Relaxed structures: Pmn21 Cu2CdGeS4(110) on P63mc ZnO(10-10)

1 cell of Cu2CdGeS4(110) on 4 of ZnO(10-10), with [001] along [1-210]; the film is strained by +3.5% and +3.0% in the plane and −3.0% along its normal. The learned potential PET-MAD placed the film on the substrate, for up to three pairs of terminations. DFT then relaxed up to 6 Å on each side of the interface, with the rest of the substrate held and the rest of the film rigid, and the same atoms of each slab alone.

The interface (10 Cd, 20 Cu, 10 Ge, 64 O, 40 S and 64 Zn atoms), relaxed in r2SCAN+rVV10:
208
Lattice="6.4641 0 0 0 10.4037 0 0 0 60.48" pbc="T T F"
O 1.613 3.217 7.582
O 4.845 3.217 7.582
O 1.613 8.418 7.582
O 4.845 8.418 7.582
Zn 1.609 5.027 7.906
Zn 4.841 5.027 7.906
Zn 1.609 10.229 7.906
Zn 4.841 10.229 7.906
Zn 3.229 2.608 8.384
Zn 6.461 2.608 8.384
Zn 3.229 7.809 8.384
Zn 6.461 7.809 8.384
O 3.225 0.644 8.511
O 6.457 0.644 8.511
O 3.225 5.846 8.511
O 6.457 5.846 8.511
O 3.231 3.235 10.34
O 6.463 3.235 10.34
O 3.231 8.436 10.34
O 6.463 8.436 10.34
Zn 3.231 5.194 10.413
Zn 6.463 5.194 10.413
Zn 3.231 10.396 10.413
Zn 6.463 10.396 10.413
O 1.615 0.644 11.29
O 4.847 0.644 11.29
Zn 1.615 2.624 11.258
Zn 4.847 2.624 11.258
O 1.615 5.846 11.29
O 4.847 5.846 11.29
Zn 1.615 7.826 11.258
Zn 4.847 7.826 11.258
Zn 1.616 0.002 13.144
Zn 4.848 0.002 13.144
O 1.616 3.228 13.144
O 4.848 3.228 13.144
Zn 1.616 5.204 13.144
Zn 4.848 5.204 13.144
O 1.616 8.43 13.144
O 4.848 8.43 13.144
O 0 0.627 14.077
O 3.232 0.627 14.077
Zn 0 2.603 14.077
Zn 3.232 2.603 14.077
O 0 5.829 14.077
O 3.232 5.829 14.077
Zn 0 7.805 14.077
Zn 3.232 7.805 14.077
Zn 0 0.002 15.943
Zn 3.232 0.002 15.943
O 0 3.228 15.943
O 3.232 3.228 15.943
Zn 0 5.204 15.943
Zn 3.232 5.204 15.943
O 0 8.43 15.943
O 3.232 8.43 15.943
O 1.616 0.627 16.876
O 4.848 0.627 16.876
Zn 1.616 2.603 16.876
Zn 4.848 2.603 16.876
O 1.616 5.829 16.876
O 4.848 5.829 16.876
Zn 1.616 7.805 16.876
Zn 4.848 7.805 16.876
Zn 1.616 0.002 18.742
Zn 4.848 0.002 18.742
O 1.616 3.228 18.742
O 4.848 3.228 18.742
Zn 1.616 5.204 18.742
Zn 4.848 5.204 18.742
O 1.616 8.43 18.742
O 4.848 8.43 18.742
O 0 0.627 19.675
O 3.232 0.627 19.675
Zn 0 2.603 19.675
Zn 3.232 2.603 19.675
O 0 5.829 19.675
O 3.232 5.829 19.675
Zn 0 7.805 19.675
Zn 3.232 7.805 19.675
Zn 0 0.002 21.541
Zn 3.232 0.002 21.541
O 0 3.228 21.541
O 3.232 3.228 21.541
Zn 0 5.204 21.541
Zn 3.232 5.204 21.541
O 0 8.43 21.541
O 3.232 8.43 21.541
O 1.616 0.627 22.474
O 4.848 0.627 22.474
Zn 1.616 2.603 22.474
Zn 4.848 2.603 22.474
O 1.616 5.829 22.474
O 4.848 5.829 22.474
Zn 1.616 7.805 22.474
Zn 4.848 7.805 22.474
Zn 1.604 0.009 24.324
O 4.855 3.235 24.324
Zn 4.858 5.213 24.343
O 1.621 8.44 24.328
O 4.868 8.422 24.345
Zn 4.84 10.393 24.337
O 1.626 3.222 24.363
Zn 1.614 5.208 24.363
O 6.457 0.636 25.246
O 3.219 0.659 25.219
Zn 6.448 2.606 25.243
Zn 3.226 7.742 25.203
Zn 3.267 2.626 25.265
O 3.246 5.787 25.271
O 6.457 5.819 25.271
Zn 0.034 7.775 25.258
O 6.382 3.231 27.138
O 0.065 8.441 27.149
O 3.237 8.425 27.05
Zn 0.027 10.398 27.111
Zn 3.121 10.38 27.053
O 3.36 3.218 27.198
Zn 3.27 5.23 27.238
Zn 6.429 5.231 27.226
Zn 1.627 2.696 27.729
Zn 4.868 7.663 27.715
O 4.783 0.432 27.932
O 1.614 5.84 27.919
O 1.59 0.808 27.956
Zn 4.883 2.401 28.101
O 4.851 5.854 28.107
Zn 1.677 7.712 28.073
S 2.153 9.206 29.908
Cu 1.504 1.055 30.022
Cd 4.691 9.908 29.955
S 5.763 1.825 30.276
S 2.271 5.867 31.096
Cu 4.447 6.088 31.442
S 5.628 7.978 31.358
Ge 1.482 7.856 31.535
S 2.406 2.312 31.75
Ge 4.665 2.375 32.146
Cu 1.4 4.295 32.495
S 5.557 4.418 32.469
Cu 4.614 8.911 33.236
S 2.288 8.783 33.407
Cd 1.392 0.807 33.613
S 5.264 0.774 33.638
S 2.006 5.142 34.584
Cd 4.56 5.23 34.692
S 5.52 7.587 34.945
Cu 1.37 7.375 34.997
Cu 4.616 1.511 35.747
S 2.304 1.626 35.902
Ge 1.417 3.686 36.192
S 5.609 3.539 36.295
S 2.384 8.429 36.79
Ge 4.652 8.28 36.901
S 5.54 10.342 37.19
Cu 1.38 0.044 37.343
S 2.285 4.383 38.147
Cu 4.597 4.583 38.09
Cd 1.377 6.776 38.475
S 5.26 6.782 38.478
S 2.029 0.822 39.422
Cd 4.607 0.84 39.426
Cu 1.37 3.016 39.81
S 5.52 3.228 39.757
Cu 4.616 7.556 40.559
S 2.304 7.67 40.714
Ge 1.417 9.73 41.005
S 5.609 9.584 41.107
S 2.384 4.07 41.603
Ge 4.652 3.921 41.713
S 5.54 5.983 42.003
Cu 1.38 6.089 42.155
Cu 4.597 0.224 42.902
S 2.285 0.024 42.96
Cd 1.377 2.417 43.287
S 5.26 2.423 43.291
S 2.029 6.866 44.235
Cd 4.607 6.884 44.238
Cu 1.37 9.061 44.622
S 5.52 9.273 44.57
Cu 4.616 3.197 45.372
S 2.304 3.311 45.527
Ge 1.417 5.371 45.817
S 5.609 5.225 45.92
S 2.384 10.115 46.415
Ge 4.652 9.966 46.526
S 5.54 1.624 46.815
Cu 1.38 1.73 46.968
Cu 4.597 6.268 47.715
S 2.285 6.068 47.772
Cd 1.372 8.453 48.076
S 5.259 8.464 48.1
S 2.014 2.528 49.032
Cd 4.605 2.529 49.045
S 5.514 4.921 49.372
Cu 1.385 4.734 49.474
Cu 4.691 9.162 50.214
S 2.359 9.379 50.294
Ge 1.429 1.003 50.626
S 5.618 0.832 50.768
Cu 1.151 7.721 51.157
Ge 4.684 5.699 51.339
S 2.392 5.845 51.277
S 5.495 7.705 51.771
Cu 4.455 2.287 51.999
Cd 1.137 3.913 52.273
S 2.333 1.744 52.532
S 5.215 4.197 52.922

The strained slab of Pmn21 Cu2CdGeS4(110) alone (10 Cd, 20 Cu, 10 Ge and 40 S atoms), relaxed in r2SCAN+rVV10:
80
Lattice="6.4641 0 0 0 10.4037 0 0 0 38.4" pbc="T T F"
S 1.984 9.453 7.634
S 5.567 1.504 8.034
Cd 4.368 9.741 8.289
Cu 1.23 0.958 8.556
S 2.257 5.952 8.789
Ge 1.446 7.957 9.223
S 5.617 7.803 9.283
Cu 4.374 5.926 9.411
S 2.387 2.417 9.79
Ge 4.659 2.247 9.935
S 5.591 4.271 10.268
Cu 1.454 4.49 10.343
Cu 4.613 8.918 11.083
S 2.279 8.741 11.187
Cd 1.369 0.725 11.518
S 5.242 0.721 11.527
S 2.027 5.189 12.457
Cd 4.603 5.211 12.48
Cu 1.369 7.381 12.841
S 5.52 7.593 12.789
Cu 4.615 1.517 13.591
S 2.303 1.632 13.746
Ge 1.416 3.692 14.036
S 5.609 3.545 14.139
S 2.383 8.435 14.634
Ge 4.651 8.286 14.745
S 5.539 10.348 15.034
Cu 1.38 0.05 15.187
Cu 4.596 4.589 15.934
S 2.284 4.389 15.991
Cd 1.376 6.782 16.319
S 5.259 6.788 16.322
S 2.028 0.828 17.267
Cd 4.606 0.846 17.27
S 5.52 3.234 17.601
Cu 1.369 3.022 17.654
Cu 4.615 7.562 18.403
S 2.303 7.676 18.558
Ge 1.416 9.736 18.849
S 5.609 9.59 18.951
S 2.383 4.076 19.447
Ge 4.651 3.927 19.557
S 5.539 5.989 19.847
Cu 1.38 6.095 19.999
Cu 4.596 0.23 20.746
S 2.284 0.03 20.804
Cd 1.376 2.423 21.131
S 5.259 2.429 21.135
S 2.028 6.872 22.079
Cd 4.606 6.89 22.082
S 5.52 9.278 22.414
Cu 1.369 9.067 22.466
Cu 4.615 3.203 23.216
S 2.303 3.317 23.371
Ge 1.416 5.377 23.661
S 5.609 5.231 23.764
S 2.383 10.121 24.259
Ge 4.651 9.972 24.369
S 5.539 1.63 24.659
Cu 1.38 1.736 24.812
S 2.284 6.074 25.616
Cu 4.596 6.274 25.559
Cd 1.371 8.459 25.92
S 5.258 8.47 25.944
S 2.014 2.534 26.876
Cd 4.605 2.535 26.889
S 5.513 4.927 27.216
Cu 1.385 4.74 27.318
Cu 4.691 9.168 28.058
S 2.359 9.385 28.138
Ge 1.429 1.009 28.47
S 5.618 0.838 28.612
Cu 1.151 7.727 29.001
S 2.391 5.851 29.121
Ge 4.683 5.705 29.183
S 5.495 7.71 29.615
Cu 4.455 2.293 29.843
Cd 1.136 3.919 30.117
S 2.332 1.75 30.376
S 5.215 4.203 30.766
